Relaxed crystal structures

Sr2MnUO6 (P21/c), relaxed in r2SCAN+U:
{"group": "P2_1/c", "cell": {"a": 5.836, "b": 5.918, "c": 10.095, "beta": 125.06}, "sites": [["Sr", "4e", 0.239, 0.0408, 0.7485], ["Mn", "2a", 0, 0, 0], ["U", "2d", 0.5, 0, 0.5], ["O", "4e", 0.1719, 0.2031, 0.4578], ["O", "4e", 0.2507, 0.7158, 0.4531], ["O", "4e", 0.3401, 0.0266, 0.2552]]}

Ca2MnOsO6 (P21/c), relaxed in r2SCAN+U:
{"group": "P2_1/n", "cell": {"a": 5.43, "b": 5.595, "c": 7.485, "beta": 89.55}, "sites": [["Ca", "4e", 0.9879, 0.0553, 0.2498], ["Mn", "2b", 0.5, 0, 0], ["Os", "2c", 0, 0.5, 0], ["O", "4e", 0.0937, 0.4709, 0.2529], ["O", "4e", 0.7093, 0.3019, 0.0479], ["O", "4e", 0.1941, 0.2126, 0.9511]]}

MnFe2O4 (Imma), relaxed in r2SCAN+U:
{"group": "Imma", "cell": {"a": 6.085, "b": 6.029, "c": 8.628}, "sites": [["Fe", "4e", 0, 0.25, 0.8832], ["Mn", "4b", 0, 0, 0.5], ["Fe", "4c", 0.25, 0.25, 0.25], ["O", "8h", 0, 0.4838, 0.2468], ["O", "8i", 0.2519, 0.25, 0.4843]]}

MnFe2TcO6 (R3), relaxed in r2SCAN+U:
{"group": "R3", "cell": {"a": 5.215, "c": 13.883}, "sites": [["Fe", "3a", 0, 0, 0.355], ["Fe", "3a", 0, 0, 0.6481], ["Mn", "3a", 0, 0, 0.1382], ["Tc", "3a", 0, 0, 0.8537], ["O", "9b", 0.3196, 0.0114, 0.2613], ["O", "9b", 0.7256, 0.0336, 0.7567]]}

MnFe2O4 (Imma), relaxed in PBE+U:
{"group": "Imma", "cell": {"a": 6.078, "b": 6.063, "c": 8.622}, "sites": [["Fe", "4e", 0, 0.25, 0.8829], ["Mn", "4b", 0, 0, 0.5], ["Fe", "4c", 0.25, 0.25, 0.25], ["O", "8h", 0, 0.4851, 0.247], ["O", "8i", 0.2493, 0.25, 0.486]]}
